Relaxed structures from a DFT study of an O vacancy near the interface of amorphous SiO2 on amorphous InGaZnO4

They can include metastable forms and reference structures, such as a clean host or a free molecule. Learned potentials proposed many of the starting structures, and made any amorphous part.

A reaction's end (Ga20HIn20O149Si35Zn20, charge +1), relaxed in r2SCAN:
245
Lattice="11 0 0 0 11 0 0 0 26.3236" pbc="T T T"
Si 9.326 10.07 0.09
O 4.724 10.259 0.142
O 7.63 9.955 0.156
O 6.7 1.883 0.291
O 9.75 0.549 0.423
O 4.645 3.759 0.523
O 1.578 7.438 0.497
Zn 8.826 2.151 0.585
Zn 0.474 5.764 0.573
Ga 6.289 0.159 0.697
O 2.177 2.486 0.717
O 2.051 10.388 0.802
In 5.449 5.775 0.933
O 9.57 6.014 0.979
O 6.692 7.443 1.171
O 10.023 9.041 1.167
Zn 3.027 3.873 1.949
In 8.687 7.561 1.921
Ga 0.946 8.736 1.862
In 1.891 0.999 2.184
O 9.062 3.225 2.171
O 1.091 4.733 2.194
O 6.099 10.835 2.474
Zn 4.646 9.406 2.629
O 4.327 5.404 2.674
O 2.718 8.461 2.807
Ga 10.704 3.623 2.851
O 10.972 7.486 3.073
O 0.744 10.252 3.149
O 6.04 2.874 3.157
O 0.476 2.035 3.332
O 3.528 10.94 3.28
O 3.176 2.546 3.426
Zn 7.888 2.489 3.477
Zn 3.698 7.011 3.712
O 8.204 8.573 3.684
Ga 5.585 4.534 3.789
Zn 7.427 10.313 3.848
O 7.042 5.662 3.914
Zn 0.84 5.925 3.882
In 5.042 1.236 3.969
Ga 2.28 9.843 4.12
O 5.16 8.259 4.195
O 8.586 0.84 4.253
O 10.377 4.554 4.484
In 10.674 0.622 4.662
Zn 6.86 7.448 4.836
In 10.013 8.209 4.792
O 2.449 6.184 4.943
Ga 2.575 2.247 5.154
O 6.172 10.93 5.253
O 1.79 0.59 5.383
In 8.428 4.967 5.364
O 4.795 4.621 5.453
O 7.316 3.179 5.591
O 2.705 9.049 5.691
O 10.615 9.863 5.798
O 4.287 1.941 5.906
O 8.645 6.983 5.865
Zn 5.04 9.374 5.906
O 0.255 7.033 6.116
O 1.872 3.607 6.224
O 10.145 1.877 6.314
Zn 10.887 3.674 6.297
Ga 3.171 4.989 6.271
In 7.944 1.245 6.359
Ga 1.973 7.553 6.491
Ga 5.655 3.512 6.718
O 6.205 7.972 6.861
In 2.001 10.52 7.23
O 9.464 4.786 7.29
O 3.212 6.46 7.415
Ga 10.024 6.648 7.482
O 8.146 10.492 7.479
Ga 4.52 0.997 7.637
O 6.154 1.843 7.615
O 4.271 10.174 7.555
O 6.542 4.926 7.691
Zn 10.022 9.852 7.657
O 3.996 3.946 7.913
Ga 7.508 8.792 7.88
Zn 5.322 6.624 8.032
O 2.77 1.29 8.206
O 1.642 8.633 8.165
Zn 10.405 1.689 8.332
O 9.223 8.126 8.3
O 8.519 2.227 8.44
O 0.338 0 8.469
Ga 2.445 3.052 8.528
Ga 7.971 4.045 8.575
O 0.405 6.16 8.749
O 0.607 3.262 8.787
Ga 6.863 1.456 9.395
In 2.278 7.005 9.405
O 4.379 7.654 9.499
Ga 10.789 4.696 9.648
O 6.84 9.06 9.596
O 5.068 0.727 9.698
In 4.768 9.644 9.687
Zn 4.942 4.217 9.829
O 6.687 3.28 9.934
O 8.95 4.916 9.916
Zn 0.973 9.697 9.983
O 3.225 3.077 10.299
O 3.411 5.641 10.609
O 6.186 5.936 10.57
O 2.88 10.157 10.776
O 10.329 10.317 10.848
O 7.704 0.672 10.857
In 8.381 9.593 10.867
In 3.253 1.161 11.032
O 1.391 8.049 11.113
Ga 7.907 5.834 11.193
O 0.525 5 11.329
Ga 4.744 6.796 11.294
O 9.821 2.518 11.4
Zn 2.363 4.298 11.53
O 8.936 7.297 11.635
Ga 10.624 0.892 11.796
In 7.788 2.647 11.775
O 1.328 1.576 11.985
O 4.723 8.505 12.12
O 5.735 2.476 12.33
In 0.145 6.925 12.347
Zn 10.57 3.855 12.606
O 7.678 4.636 12.605
In 2.679 8.977 12.763
O 7.534 9.442 12.807
O 3.647 1.151 13.147
O 4.542 5.768 13.122
O 9.944 0.064 13.373
O 2.441 4.202 13.47
O 2.167 6.905 13.454
Zn 8.487 7.879 13.506
Zn 7.945 0.211 13.585
Si 5.164 1.569 13.597
O 10.214 5.523 13.648
Ga 5.746 9.23 13.555
O 5.982 0.165 13.715
In 5.914 4.258 13.66
O 10.362 8.385 13.685
Si 3.085 5.65 13.931
O 1.342 10.132 13.869
In 1.905 2.068 14.006
O 8.244 2.088 13.965
O 10.869 2.717 14.144
Si 10.78 9.879 14.162
O 6.639 7.71 14.446
O 4.13 9.362 14.597
O 5.217 2.651 14.784
Si 9.468 2.535 14.952
Si 9.768 5.418 15.193
O 9.053 4.008 15.517
O 6.385 5.256 15.514
O 3.425 5.638 15.524
O 8.655 6.601 15.491
Si 7.043 6.766 15.688
O 10.155 9.998 15.674
O 2.229 2.201 15.972
O 0.057 5.606 16.128
Si 4.101 9.923 16.139
O 9.746 1.549 16.197
H 6.006 4.734 16.254
O 5.332 10.952 16.37
O 2.758 10.694 16.587
Si 9.451 0.038 16.697
O 7.83 10.933 16.703
Si 3.541 5.188 17.076
O 6.609 7.292 17.124
Si 2.478 1.2 17.183
O 4.61 3.962 17.214
O 4.36 8.701 17.154
Si 6.451 0.391 17.44
Si 0.548 5.434 17.648
O 2.073 4.867 17.666
O 6.3 1.981 17.796
Si 5.223 7.606 17.935
O 4.275 6.311 17.984
O 3.721 1.667 18.142
O 1.214 1.151 18.181
O 10.014 10.739 18.171
Si 4.923 2.743 18.276
O 0.527 6.93 18.271
O 10.554 4.459 18.472
O 6.318 10.614 18.849
Si 10.95 0.723 19.058
O 10.007 2.006 19.379
O 5.75 8.107 19.379
O 2.535 8.084 19.597
Si 1.091 7.349 19.715
Si 10.323 3.53 19.783
Si 5.797 9.623 19.999
O 3.128 4.045 20.43
O 4.262 9.905 20.438
O 0.432 10.992 20.405
Si 4.723 3.768 20.468
O 0.089 8.372 20.466
O 1.28 6 20.575
O 0.669 3.469 20.659
O 9.119 4.122 20.71
O 5.349 5.265 20.74
Si 3.272 8.719 20.905
Si 1.76 4.554 21.092
Si 0.58 9.675 21.317
O 6.685 9.771 21.323
O 4.026 7.504 21.679
O 5.069 2.869 21.78
O 2.111 9.404 21.796
Si 5.036 6.274 21.98
Si 8.835 3.938 22.296
O 6.47 6.88 22.384
O 7.571 2.971 22.524
O 10.728 9.859 22.65
O 1.887 4.676 22.689
O 8.862 8.02 22.844
Si 6.107 2.406 22.933
Si 6.691 10.337 22.859
O 6.025 0.805 22.956
O 10.181 3.398 23.002
O 8.538 5.373 23.052
O 4.389 5.403 23.214
Si 7.829 6.846 23.218
O 8.262 10.575 23.2
Si 9.394 9.455 23.42
Si 2.944 4.987 23.857
O 5.999 9.316 23.876
O 5.726 2.959 24.417
Si 10.588 3.408 24.577
O 2.977 3.624 24.747
O 2.453 6.292 24.699
O 0.738 2.3 24.825
O 7.556 6.899 24.825
O 9.729 9.392 24.992
O 2.994 0.867 25.139
O 2.857 9.038 25.08
O 10.938 4.897 25.169
O 9.146 3.157 25.317
Si 2.251 2.319 25.421
In 8.724 5.255 25.619
Si 2.79 7.522 25.701
In 6.199 8.415 25.671
Si 3.14 10.422 25.913
Si 5.929 3.218 26.007
O 4.339 7.251 26.21
O 6.888 4.53 26.271

A reaction's end (Ga20HIn20O149Si35Zn20, charge +1), relaxed in r2SCAN:
245
Lattice="11 0 0 0 11 0 0 0 26.3236" pbc="T T T"
Si 9.35 10.099 0.118
O 4.78 10.294 0.071
O 7.658 9.983 0.193
O 6.766 1.903 0.418
O 9.806 0.564 0.477
O 1.573 7.493 0.506
Zn 8.875 2.161 0.595
O 4.686 3.753 0.575
Zn 0.48 5.805 0.598
Ga 6.31 0.169 0.731
O 2.199 2.531 0.741
O 2.124 10.449 0.807
In 5.424 5.809 0.907
O 9.571 6.032 1.009
O 6.659 7.483 1.144
O 10.03 9.043 1.176
In 8.647 7.586 1.894
Ga 0.934 8.736 1.89
Zn 3.025 3.901 1.981
In 1.903 1.021 2.188
O 9.078 3.239 2.181
O 1.089 4.75 2.208
O 6.065 10.816 2.495
O 4.32 5.427 2.667
Zn 4.622 9.408 2.665
O 2.722 8.478 2.819
Ga 10.717 3.627 2.864
O 10.982 7.494 3.086
O 0.741 10.267 3.138
O 6.029 2.867 3.177
O 3.516 10.957 3.324
O 0.491 2.042 3.361
Zn 7.878 2.477 3.443
O 3.176 2.566 3.454
Zn 3.683 7.017 3.724
O 8.179 8.568 3.671
Ga 5.566 4.534 3.779
O 7.027 5.652 3.9
Zn 0.812 5.926 3.905
Zn 7.411 10.307 3.853
In 5.034 1.24 4.003
Ga 2.259 9.858 4.138
O 8.567 0.841 4.235
O 5.149 8.256 4.225
O 10.376 4.536 4.5
In 10.65 0.62 4.662
Zn 6.849 7.434 4.838
In 9.981 8.196 4.783
O 2.437 6.165 4.935
Ga 2.547 2.232 5.162
In 8.417 4.938 5.335
O 6.176 10.934 5.277
O 1.756 0.58 5.412
O 4.784 4.612 5.45
O 7.284 3.169 5.618
O 2.676 9.038 5.693
O 8.62 6.955 5.84
O 10.564 9.857 5.782
O 4.252 1.921 5.937
Zn 5.036 9.369 5.928
O 0.228 7.007 6.087
O 10.095 1.855 6.327
O 1.849 3.584 6.256
Zn 10.855 3.65 6.325
Ga 3.154 4.975 6.26
In 7.905 1.224 6.358
Ga 1.941 7.537 6.476
Ga 5.627 3.494 6.721
O 6.204 7.969 6.87
O 9.42 4.763 7.271
In 1.992 10.497 7.251
O 3.195 6.452 7.392
Ga 9.996 6.616 7.457
O 8.12 10.493 7.517
O 6.126 1.837 7.636
Zn 9.999 9.832 7.647
O 4.245 10.159 7.564
Ga 4.497 0.98 7.673
O 6.479 4.889 7.756
O 3.962 3.937 7.897
Ga 7.499 8.782 7.908
Zn 5.288 6.612 7.989
O 1.59 8.604 8.14
O 2.74 1.274 8.268
Zn 10.355 1.658 8.344
O 9.213 8.099 8.272
O 8.475 2.219 8.478
Ga 2.396 3.062 8.485
O 0.312 10.98 8.467
Ga 7.929 4.026 8.601
O 0.4 6.121 8.703
O 0.554 3.239 8.762
Ga 6.837 1.443 9.41
In 2.256 6.989 9.374
O 4.37 7.622 9.458
Ga 10.767 4.685 9.63
O 6.834 9.028 9.626
O 5.034 0.703 9.7
In 4.768 9.611 9.726
Zn 4.895 4.21 9.804
O 8.931 4.959 9.861
O 6.614 3.234 10.029
Zn 0.892 9.664 9.978
O 3.168 3.088 10.271
O 3.374 5.627 10.584
O 6.181 5.895 10.634
O 2.826 10.105 10.702
O 10.248 10.318 10.823
O 7.586 0.651 10.915
In 3.099 1.126 10.862
In 8.322 9.582 10.949
O 1.349 8.017 11.074
Ga 7.931 5.859 11.161
Ga 4.717 6.781 11.249
O 0.466 4.976 11.323
O 9.688 2.509 11.381
Zn 2.316 4.292 11.531
O 8.918 7.331 11.655
Ga 10.502 0.896 11.766
O 1.219 1.566 11.847
In 7.672 2.574 11.873
O 4.752 8.53 11.995
In 0.133 6.914 12.351
O 7.823 4.619 12.549
Zn 10.366 3.902 12.571
In 2.675 8.931 12.676
O 5.721 2.689 12.827
O 7.553 9.459 12.909
O 3.574 1.188 12.965
O 4.493 5.81 13.067
O 9.901 0.065 13.384
O 2.132 6.878 13.42
O 2.447 4.165 13.47
Ga 5.745 9.139 13.514
Zn 8.515 7.865 13.58
O 5.879 0.129 13.668
Si 4.999 1.478 13.669
In 6.065 4.572 13.656
O 10.236 5.546 13.677
O 10.394 8.409 13.678
O 1.361 10.194 13.675
Zn 7.89 0.17 13.82
In 1.769 1.989 13.856
Si 3.062 5.634 13.918
O 8.157 2.075 14.051
O 10.768 2.712 14.055
Si 10.837 9.909 14.102
O 6.611 7.625 14.362
O 4.077 9.126 14.466
Si 9.432 2.552 14.966
O 4.698 2.114 15.125
Si 9.778 5.461 15.223
O 9.095 4.034 15.545
O 6.385 5.205 15.511
O 3.437 5.636 15.498
O 8.649 6.639 15.456
Si 6.996 6.67 15.638
O 10.431 10.053 15.682
O 1.778 1.78 15.832
Si 4.017 9.547 16.047
O 9.684 1.544 16.199
O 0.055 5.7 16.16
O 5.38 10.4 16.287
O 2.659 10.33 16.388
O 7.913 10.671 16.363
Si 9.51 10.994 16.612
Si 4.811 2.236 16.749
Si 2.311 0.816 16.975
Si 3.61 5.089 17.028
O 6.609 7.337 17.044
O 4.497 3.756 17.077
O 4.152 8.32 17.066
Si 6.538 0.066 17.182
O 6.287 1.676 17.164
O 3.735 1.35 17.555
O 2.111 4.856 17.602
Si 0.628 5.507 17.649
Si 5.229 7.453 17.901
O 4.451 6.051 18.029
O 1.284 0.752 18.212
O 9.863 10.76 18.158
O 0.708 6.999 18.28
O 10.625 4.578 18.517
O 6.551 10.534 18.702
Si 10.903 0.66 19.031
O 10.154 2.076 19.239
O 5.735 8.103 19.301
H 5.605 3.388 19.556
O 2.709 8.136 19.638
Si 1.286 7.365 19.734
Si 10.414 3.572 19.766
Si 5.919 9.624 19.886
O 3.23 3.893 20.346
O 4.406 10.034 20.309
O 1.52 5.984 20.521
O 0.275 8.339 20.539
O 0.195 10.982 20.452
O 0.741 3.499 20.672
Si 4.815 3.93 20.656
O 9.184 4.091 20.707
O 5.169 5.5 20.89
Si 3.395 8.915 20.891
Si 1.917 4.515 21.04
O 6.78 9.767 21.235
Si 0.641 9.715 21.335
O 2.225 9.697 21.678
O 4.109 7.801 21.846
O 5.065 3.089 22.023
Si 5.036 6.505 22.139
Si 8.897 3.969 22.295
O 6.539 6.99 22.431
O 7.629 3.021 22.566
O 2.091 4.677 22.634
O 10.89 9.798 22.74
O 6.121 0.847 22.819
Si 6.805 10.378 22.761
O 8.956 8.046 22.862
Si 6.176 2.443 22.994
O 10.243 3.448 23.017
O 8.59 5.416 23.026
O 8.388 10.617 23.073
Si 7.908 6.891 23.236
O 4.449 5.646 23.411
Si 9.482 9.487 23.419
O 6.14 9.4 23.841
Si 2.989 5.081 23.899
O 5.822 2.868 24.523
Si 10.625 3.445 24.595
O 2.364 6.364 24.691
O 0.793 2.359 24.837
O 3.017 3.729 24.812
O 7.623 6.932 24.844
O 9.729 9.458 25.005
O 3.048 0.944 25.144
O 2.857 9.101 25.071
O 10.948 4.936 25.195
O 9.181 3.169 25.325
Si 2.302 2.392 25.444
In 8.745 5.268 25.639
In 6.214 8.465 25.631
Si 2.768 7.583 25.689
Si 3.182 10.485 25.898
Si 5.989 3.215 26.093
O 4.322 7.283 26.169
O 6.914 4.558 26.31

A reaction's end (Ga20HIn20O149Si35Zn20, charge +1), relaxed in r2SCAN:
245
Lattice="11 0 0 0 11 0 0 0 26.3236" pbc="T T T"
Si 9.307 10.073 0.102
O 4.738 10.28 0.098
O 7.615 9.964 0.177
O 6.704 1.89 0.286
O 9.743 0.556 0.396
O 4.643 3.76 0.511
O 1.568 7.459 0.494
Zn 8.833 2.161 0.589
Zn 0.467 5.778 0.59
Ga 6.279 0.173 0.71
O 2.181 2.511 0.718
O 2.072 10.421 0.799
In 5.433 5.778 0.928
O 9.562 6.028 0.98
O 6.684 7.438 1.167
O 10.01 9.05 1.176
In 8.675 7.565 1.935
Ga 0.937 8.734 1.884
Zn 3.01 3.888 1.972
In 1.898 1.013 2.19
O 9.05 3.235 2.172
O 1.078 4.743 2.202
O 6.085 10.832 2.481
O 4.321 5.402 2.672
Zn 4.644 9.405 2.671
O 2.711 8.464 2.816
Ga 10.692 3.628 2.86
O 10.96 7.485 3.078
O 0.743 10.257 3.142
O 6.029 2.872 3.151
O 0.457 2.031 3.316
O 3.526 10.944 3.293
O 3.161 2.548 3.434
Zn 7.881 2.496 3.487
Zn 3.686 7.007 3.72
O 8.191 8.572 3.693
Ga 5.583 4.532 3.792
O 7.042 5.658 3.92
Zn 0.821 5.925 3.911
Zn 7.42 10.313 3.862
In 5.041 1.236 3.984
Ga 2.27 9.854 4.133
O 5.153 8.243 4.21
O 8.579 0.842 4.253
O 10.367 4.551 4.495
In 10.668 0.628 4.664
In 10.001 8.209 4.802
O 2.445 6.176 4.945
Zn 6.853 7.438 4.857
Ga 2.58 2.247 5.17
O 6.159 10.917 5.259
O 1.786 0.591 5.383
In 8.416 4.965 5.389
O 4.792 4.612 5.452
O 7.309 3.17 5.583
O 2.704 9.046 5.695
O 10.63 9.862 5.788
O 4.29 1.935 5.916
O 8.638 6.983 5.872
Zn 5.032 9.357 5.927
O 0.25 7.03 6.114
O 1.876 3.607 6.238
O 10.139 1.882 6.315
Zn 10.89 3.678 6.315
Ga 3.177 4.996 6.284
In 7.946 1.252 6.37
Ga 1.967 7.553 6.503
Ga 5.648 3.509 6.728
O 6.207 7.96 6.875
In 2.01 10.518 7.237
O 9.469 4.787 7.298
O 3.195 6.46 7.423
O 8.166 10.483 7.447
Ga 10.031 6.647 7.494
O 6.158 1.84 7.627
O 4.271 10.166 7.569
Ga 4.53 0.986 7.655
O 6.565 4.924 7.675
Zn 10.038 9.849 7.651
O 4.004 3.946 7.912
Ga 7.518 8.796 7.869
Zn 5.389 6.615 8.114
O 2.775 1.289 8.203
O 1.633 8.633 8.169
Zn 10.401 1.688 8.336
O 9.231 8.13 8.3
O 0.343 0.006 8.462
O 8.517 2.229 8.452
Ga 2.445 3.052 8.516
Ga 7.968 4.047 8.595
O 0.604 3.261 8.776
O 0.41 6.158 8.753
Ga 6.861 1.463 9.421
In 2.294 6.996 9.409
O 4.38 7.645 9.513
Ga 10.789 4.693 9.649
O 6.85 9.083 9.578
O 5.07 0.72 9.709
In 4.775 9.63 9.712
O 6.671 3.289 9.942
Zn 4.925 4.207 9.86
O 8.952 4.918 9.927
Zn 0.975 9.688 9.978
O 3.219 3.062 10.288
O 6.217 5.982 10.524
O 3.437 5.616 10.601
O 2.877 10.147 10.773
O 10.336 10.325 10.834
O 7.71 0.692 10.881
In 8.394 9.592 10.852
In 3.241 1.15 11.022
O 1.394 8.04 11.107
Ga 7.911 5.839 11.22
O 0.542 4.992 11.318
Ga 4.763 6.757 11.338
O 9.808 2.529 11.413
Zn 2.37 4.286 11.524
O 8.952 7.302 11.646
Ga 10.614 0.901 11.781
In 7.77 2.689 11.798
O 1.321 1.581 11.968
O 4.729 8.499 12.113
In 0.138 6.92 12.333
O 5.751 2.508 12.401
Zn 10.595 3.843 12.608
O 7.669 4.65 12.623
In 2.679 8.957 12.754
O 7.551 9.466 12.767
O 3.645 1.145 13.133
O 4.56 5.72 13.107
O 9.956 0.077 13.367
O 2.185 6.882 13.43
Zn 7.937 0.231 13.529
O 2.438 4.175 13.463
Zn 8.495 7.91 13.527
Ga 5.758 9.23 13.545
Si 5.159 1.563 13.615
O 10.258 5.503 13.632
O 5.971 0.148 13.733
O 10.39 8.403 13.672
In 5.988 4.254 13.892
Si 3.107 5.625 13.908
O 1.366 10.153 13.869
In 1.923 2.068 13.984
O 8.257 2.09 13.986
Si 10.8 9.895 14.143
O 10.899 2.705 14.167
O 6.652 7.82 14.458
O 4.098 9.331 14.588
O 5.176 2.574 14.853
Si 9.484 2.548 14.959
Si 9.755 5.449 15.162
O 8.656 6.645 15.384
O 9.076 4.025 15.508
O 3.399 5.591 15.507
O 6.327 5.337 15.555
Si 7.015 6.75 15.637
O 10.198 10.023 15.673
O 2.238 2.058 15.997
O 0.028 5.666 16.121
Si 4.081 9.797 16.142
O 9.754 1.567 16.221
O 5.256 10.884 16.416
O 7.807 10.946 16.597
Si 9.432 0.045 16.657
O 2.72 10.524 16.676
Si 3.545 5.15 17.048
O 6.715 7.392 17.092
O 4.345 8.568 17.139
Si 2.359 1.02 17.158
O 4.293 3.725 17.247
Si 6.449 0.331 17.389
Si 0.514 5.499 17.634
O 2.056 5.006 17.68
O 6.238 1.91 17.801
O 4.445 6.162 17.942
Si 5.313 7.518 17.885
O 1.187 1.031 18.242
O 9.914 10.739 18.167
O 3.681 1.465 18.299
Si 4.943 2.741 18.312
O 0.425 6.975 18.303
O 10.551 4.477 18.453
O 6.403 10.554 18.806
H 3.714 0.826 19.038
Si 10.843 0.696 19.077
O 9.975 2.032 19.345
O 5.755 8.051 19.361
O 2.509 8.092 19.552
Si 1.071 7.349 19.719
Si 10.307 3.554 19.757
Si 5.827 9.571 19.938
O 4.259 9.944 20.251
O 3.114 3.964 20.429
O 0.284 10.987 20.445
Si 4.717 3.79 20.495
O 1.324 5.989 20.543
O 0.104 8.353 20.535
O 0.654 3.464 20.635
O 9.116 4.14 20.704
O 5.295 5.298 20.724
Si 3.275 8.77 20.815
Si 1.753 4.536 21.077
Si 0.573 9.681 21.346
O 6.63 9.745 21.305
O 4.051 7.597 21.631
O 2.152 9.519 21.704
O 5.1 2.876 21.774
Si 5.017 6.332 21.96
Si 8.844 3.95 22.292
O 6.468 6.889 22.36
O 7.595 2.962 22.516
O 1.878 4.678 22.671
O 10.792 9.81 22.727
O 8.867 8.011 22.832
Si 6.711 10.329 22.833
O 6.047 0.801 22.929
Si 6.135 2.402 22.936
O 10.194 3.424 22.999
O 8.522 5.378 23.043
O 8.297 10.568 23.107
O 4.352 5.464 23.181
Si 7.819 6.852 23.213
Si 9.401 9.439 23.422
Si 2.92 5.023 23.848
O 6.05 9.314 23.869
O 5.736 2.959 24.409
Si 10.592 3.431 24.58
O 2.976 3.664 24.742
O 2.426 6.333 24.674
O 0.747 2.329 24.822
O 7.54 6.904 24.815
O 9.67 9.378 25.001
O 3.002 0.901 25.128
O 2.85 9.065 25.073
O 10.936 4.921 25.17
O 9.149 3.171 25.314
Si 2.259 2.351 25.424
In 8.718 5.269 25.624
Si 2.776 7.548 25.695
In 6.191 8.431 25.683
Si 3.147 10.453 25.904
Si 5.932 3.224 26.006
O 4.325 7.258 26.194
O 6.883 4.541 26.26

A reaction's end (Ga20HIn20O149Si35Zn20, charge +1), relaxed in r2SCAN:
245
Lattice="11 0 0 0 11 0 0 0 26.3236" pbc="T T T"
Si 9.344 10.069 0.075
O 4.729 10.254 0.15
O 7.647 9.945 0.152
O 6.706 1.869 0.299
O 9.762 0.544 0.439
O 4.652 3.74 0.531
O 1.594 7.421 0.508
Zn 8.834 2.144 0.575
Zn 0.478 5.751 0.566
Ga 6.299 0.14 0.706
O 2.172 2.466 0.726
O 2.06 10.367 0.816
In 5.458 5.761 0.937
O 9.575 6.001 0.979
O 10.045 9.027 1.138
O 6.706 7.429 1.163
Zn 3.039 3.854 1.948
In 8.701 7.563 1.907
Ga 0.964 8.733 1.859
In 1.898 0.98 2.199
O 9.084 3.211 2.168
O 1.098 4.715 2.189
O 6.105 10.811 2.487
O 4.344 5.387 2.681
Zn 4.651 9.39 2.659
O 2.737 8.449 2.824
Ga 10.72 3.605 2.861
O 10.982 7.483 3.07
O 6.053 2.848 3.177
O 0.757 10.244 3.157
O 3.532 10.927 3.313
O 0.494 2.023 3.364
O 3.19 2.539 3.439
Zn 7.902 2.46 3.451
Zn 3.711 6.99 3.725
O 8.208 8.557 3.677
Ga 5.596 4.512 3.799
O 7.056 5.635 3.917
Zn 0.85 5.915 3.862
Zn 7.434 10.294 3.868
In 5.056 1.211 3.991
Ga 2.281 9.821 4.143
O 5.173 8.237 4.233
O 8.588 0.83 4.257
O 10.398 4.537 4.497
In 10.675 0.613 4.688
In 10.005 8.184 4.792
O 2.449 6.159 4.931
Zn 6.868 7.42 4.851
Ga 2.59 2.231 5.16
O 6.183 10.905 5.285
O 1.792 0.585 5.416
In 8.446 4.951 5.367
O 4.807 4.609 5.462
O 7.31 3.178 5.625
O 2.713 9.024 5.715
O 10.648 9.833 5.783
O 4.297 1.911 5.924
O 8.627 6.973 5.87
Zn 5.046 9.324 5.956
O 0.225 7.01 6.125
O 10.111 1.888 6.324
O 1.904 3.571 6.286
Zn 10.901 3.673 6.326
Ga 3.19 5.005 6.278
In 7.924 1.249 6.366
Ga 1.93 7.54 6.507
Ga 5.675 3.53 6.747
O 6.233 7.958 6.934
O 9.46 4.776 7.3
In 2.051 10.51 7.252
O 3.054 6.408 7.449
O 8.236 10.506 7.434
Ga 10.022 6.634 7.518
Ga 4.559 0.999 7.643
O 4.296 10.18 7.588
O 6.176 1.86 7.679
O 6.593 4.918 7.731
Zn 10.094 9.828 7.653
Ga 7.546 8.855 7.85
O 4.029 3.92 7.898
O 1.608 8.638 8.184
O 2.816 1.276 8.278
Zn 10.389 1.672 8.322
O 9.229 8.132 8.318
O 0.376 0.027 8.448
Ga 2.417 3.061 8.431
Zn 5.683 6.652 8.363
O 8.517 2.216 8.546
Ga 8.003 4.038 8.603
O 0.584 3.26 8.74
O 0.374 6.165 8.801
In 2.302 6.97 9.399
Ga 6.874 1.487 9.522
O 4.363 7.684 9.502
O 6.866 9.167 9.56
Ga 10.815 4.667 9.691
In 4.786 9.655 9.741
O 5.108 0.733 9.78
Zn 4.872 4.152 9.78
O 8.971 4.919 9.943
O 6.649 3.33 10.003
Zn 0.968 9.648 9.953
O 3.15 3.087 10.246
O 6.321 6.216 10.412
O 3.554 5.594 10.562
O 10.295 10.311 10.733
O 2.859 10.133 10.763
In 3.129 1.153 10.867
In 8.421 9.476 10.862
O 7.761 0.772 11.044
O 1.426 8.031 11.111
Ga 7.967 5.94 11.164
O 0.633 5.003 11.313
Ga 4.798 6.816 11.296
O 9.885 2.632 11.403
Ga 10.514 0.909 11.646
Zn 2.491 4.315 11.572
O 9.016 7.373 11.633
In 7.861 2.861 11.814
O 1.258 1.462 11.909
O 4.754 8.55 12.095
In 0.191 6.909 12.343
O 5.81 2.658 12.55
O 7.63 4.813 12.583
Zn 10.896 3.791 12.676
In 2.7 9.001 12.75
O 7.536 9.434 12.768
O 3.633 1.168 12.978
O 4.554 5.842 13.089
O 9.923 0.082 13.266
Zn 7.894 0.314 13.252
Si 5.105 1.552 13.523
O 2.431 4.298 13.468
O 2.19 7.004 13.485
O 10.311 5.478 13.605
Zn 8.522 7.926 13.573
O 10.439 8.431 13.643
Ga 5.762 9.233 13.569
O 5.956 0.191 13.666
In 5.953 4.397 13.807
O 8.261 2.13 13.916
Si 3.097 5.716 13.925
O 1.325 10.279 13.906
In 1.749 1.491 13.987
Si 10.732 9.939 14.119
O 10.939 2.607 14.203
O 6.639 7.829 14.505
O 4.084 9.392 14.569
O 5.004 2.55 14.841
Si 9.473 2.53 14.933
Si 9.789 5.438 15.132
O 8.676 6.64 15.314
H 4.222 2.5 15.436
O 9.098 4.021 15.455
O 6.371 5.3 15.525
O 3.465 5.668 15.51
Si 7.038 6.73 15.647
O 10.092 10.045 15.614
O 2.538 1.897 15.825
O 0.036 5.653 16.115
O 9.657 1.56 16.204
Si 4.1 9.805 16.162
O 5.265 10.915 16.378
Si 9.376 0.04 16.678
O 2.737 10.468 16.734
O 7.768 10.907 16.712
Si 3.584 5.177 17.053
O 6.78 7.29 17.135
O 4.467 8.543 17.074
Si 2.525 1.033 17.192
O 4.378 3.777 17.19
Si 6.394 0.354 17.45
O 2.081 4.992 17.641
Si 0.534 5.468 17.629
O 6.224 1.94 17.795
Si 5.369 7.504 17.911
O 1.145 1.164 18.01
O 4.448 6.185 17.98
O 9.98 10.723 18.134
O 3.691 1.522 18.226
Si 4.843 2.682 18.303
O 0.427 6.94 18.294
O 10.591 4.428 18.442
O 6.284 10.575 18.855
Si 10.947 0.708 18.984
O 10.024 1.987 19.354
O 5.791 8.053 19.377
O 2.49 8.017 19.595
Si 1.022 7.333 19.729
Si 10.342 3.513 19.758
Si 5.785 9.565 19.995
O 0.512 10.976 20.301
O 3.12 4.118 20.427
O 4.24 9.831 20.405
Si 4.701 3.772 20.47
O 0.044 8.384 20.469
O 1.18 5.99 20.608
O 0.681 3.442 20.651
O 9.132 4.099 20.684
O 5.386 5.238 20.76
Si 3.244 8.662 20.888
Si 1.733 4.561 21.099
Si 0.578 9.692 21.278
O 6.654 9.744 21.33
O 4.005 7.457 21.672
O 5.027 2.862 21.783
O 2.093 9.372 21.779
Si 5.042 6.253 21.987
Si 8.828 3.936 22.268
O 6.462 6.891 22.403
O 7.546 2.989 22.5
O 10.695 9.94 22.585
O 1.881 4.662 22.697
O 8.871 8.038 22.832
O 6.007 0.804 22.932
Si 6.089 2.406 22.92
Si 6.667 10.333 22.854
O 10.165 3.387 22.992
O 8.548 5.383 23.009
O 4.393 5.383 23.223
Si 7.845 6.853 23.201
O 8.236 10.582 23.195
Si 9.394 9.486 23.39
Si 2.944 4.971 23.861
O 5.979 9.326 23.889
O 5.726 2.94 24.418
Si 10.582 3.402 24.564
O 2.457 6.276 24.706
O 0.731 2.296 24.825
O 2.974 3.61 24.758
O 7.586 6.899 24.813
O 9.755 9.431 24.96
O 2.983 0.851 25.147
O 2.863 9.023 25.089
O 10.932 4.891 25.158
O 9.14 3.152 25.308
Si 2.243 2.305 25.427
In 8.726 5.25 25.615
Si 2.801 7.505 25.706
In 6.211 8.401 25.664
Si 3.147 10.408 25.921
Si 5.933 3.202 26.006
O 4.351 7.235 26.209
O 6.889 4.519 26.263
